Relaxed point defects in BaAg3Al2 (Cmcm)

Each is one defect in a periodic cell, named by the atoms that it adds and removes. Nearby atoms may have rearranged, and its site needn't be the most stable one. Unless it was free, the lattice is the bulk crystal's, which may come from another functional.

One Ba vacancy (Ag24Al16Ba7), relaxed in r2SCAN:
47
Lattice="0 8.7734 -5.5144 0 17.5468 0 11.1066 0 0" pbc="T T T"
Al 2.274 13.152 -5.514
Al 8.832 13.152 -5.514
Al 3.306 26.306 -5.511
Al 7.8 26.306 -5.511
Ag 2.297 6.727 -4.136
Ag 8.81 6.727 -4.136
Ag 5.553 9.347 -4.136
Ag 3.159 11.091 -4.136
Ag 7.948 11.091 -4.136
Ag 0 13.644 -4.136
Ba 5.553 14.715 -4.136
Ag 2.166 15.546 -4.136
Ag 8.94 15.546 -4.136
Ag 5.553 18.112 -4.136
Ba 0 19.087 -4.136
Ag 3.333 19.93 -4.136
Ag 7.774 19.93 -4.136
Ag 0 22.489 -4.136
Ba 5.553 23.452 -4.136
Al 3.306 8.759 -2.761
Al 7.8 8.759 -2.761
Al 2.274 13.152 -2.758
Al 8.832 13.152 -2.758
Al 3.27 17.529 -2.755
Al 7.836 17.529 -2.755
Al 2.266 21.915 -2.748
Al 8.841 21.915 -2.748
Ba 0 7.399 -1.554
Ag 0 3.856 -1.354
Ag 3.321 6.369 -1.369
Ag 7.785 6.369 -1.369
Ag 5.553 8.195 -1.364
Ag 2.218 10.761 -1.396
Ag 8.888 10.761 -1.396
Ba 5.553 11.597 -1.416
Ag 0 12.629 -1.404
Ag 3.321 15.143 -1.388
Ag 7.785 15.143 -1.388
Ag 5.553 16.968 -1.393
Ag 2.218 19.535 -1.361
Ag 8.888 19.535 -1.361
Ba 5.553 2.823 -1.342
Ba 0 16.172 -1.203
Al 3.27 8.756 -0.002
Al 7.836 8.756 -0.002
Al 2.266 13.142 -0.009
Al 8.841 13.142 -0.009

One Ag vacancy (Ag23Al16Ba8), relaxed in r2SCAN:
47
Lattice="0 8.7734 -5.5144 0 17.5468 0 11.1066 0 0" pbc="T T T"
Al 3.301 8.774 -5.513
Al 7.805 8.774 -5.513
Al 2.219 13.173 -5.504
Al 8.888 13.173 -5.504
Ag 2.211 6.799 -4.136
Ag 8.895 6.799 -4.136
Ag 5.553 9.37 -4.136
Ba 0 10.418 -4.136
Ag 3.329 11.188 -4.136
Ag 7.777 11.188 -4.136
Ba 5.553 14.674 -4.136
Ag 2.238 15.506 -4.136
Ag 8.868 15.506 -4.136
Ag 5.553 18.097 -4.136
Ba 0 19.09 -4.136
Ag 3.323 19.943 -4.136
Ag 7.784 19.943 -4.136
Ag 0 22.518 -4.136
Ba 5.553 23.482 -4.136
Al 2.267 4.397 -2.752
Al 8.839 4.397 -2.752
Al 3.301 8.774 -2.759
Al 7.805 8.774 -2.759
Al 2.219 13.173 -2.768
Al 8.888 13.173 -2.768
Al 3.275 17.545 -2.755
Al 7.832 17.545 -2.755
Ba 5.553 2.841 -1.397
Ag 0 3.814 -1.406
Ag 3.328 6.371 -1.372
Ag 7.778 6.371 -1.372
Ag 5.553 8.191 -1.365
Ag 2.212 10.764 -1.386
Ag 8.895 10.764 -1.386
Ba 5.553 11.614 -1.361
Ag 0 12.588 -1.352
Ag 3.328 15.145 -1.386
Ag 7.778 15.145 -1.386
Ba 0 15.991 -1.412
Ag 5.553 16.964 -1.392
Ag 2.212 19.538 -1.371
Ag 8.895 19.538 -1.371
Ba 0 7.218 -1.345
Al 3.275 8.772 -0.002
Al 7.832 8.772 -0.002
Al 2.267 13.171 -0.005
Al 8.839 13.171 -0.005

One Al vacancy (Ag24Al15Ba8), relaxed in r2SCAN:
47
Lattice="0 8.7734 -5.5144 0 17.5468 0 11.1066 0 0" pbc="T T T"
Al 2.263 13.198 -5.511
Al 2.247 21.958 -5.499
Ba 0.044 10.356 -4.203
Ba 5.551 14.68 -4.163
Ag 2.161 6.777 -4.076
Ag 8.874 6.789 -4.135
Ag 5.555 9.424 -4.113
Ag 7.779 11.195 -4.145
Ag 11.091 13.759 -4.146
Ag 2.195 15.608 -4.146
Ag 8.88 15.579 -4.142
Ag 5.539 18.118 -4.147
Ba 0.029 19.104 -4.065
Ag 7.765 19.949 -4.138
Ag 3.333 19.959 -4.142
Ag 11.081 22.49 -4.125
Ba 5.526 23.537 -4.143
Ag 3.407 11.298 -4.048
Al 8.806 4.393 -2.756
Al 3.254 8.833 -2.823
Al 7.825 8.793 -2.772
Al 8.84 13.172 -2.758
Al 7.841 17.567 -2.762
Al 2.259 4.378 -2.737
Al 2.208 13.206 -2.748
Al 3.264 17.591 -2.727
Ba 5.409 2.814 -1.39
Ag 0.022 3.884 -1.37
Ag 3.358 6.394 -1.384
Ag 7.774 6.403 -1.384
Ba 11.101 7.295 -1.382
Ag 5.538 8.241 -1.402
Ag 2.185 10.777 -1.365
Ag 8.896 10.755 -1.384
Ba 5.557 11.662 -1.356
Ag 11.085 12.576 -1.371
Ag 3.353 15.149 -1.413
Ag 7.77 15.155 -1.376
Ba 11.093 15.969 -1.368
Ag 5.566 16.957 -1.435
Ag 8.843 19.583 -1.38
Ag 3.131 0.155 -0.082
Al 7.813 0.019 -0.005
Al 8.82 4.408 -0.004
Al 3.281 8.797 -0.012
Al 7.8 8.789 -0.004
Al 8.821 13.161 0
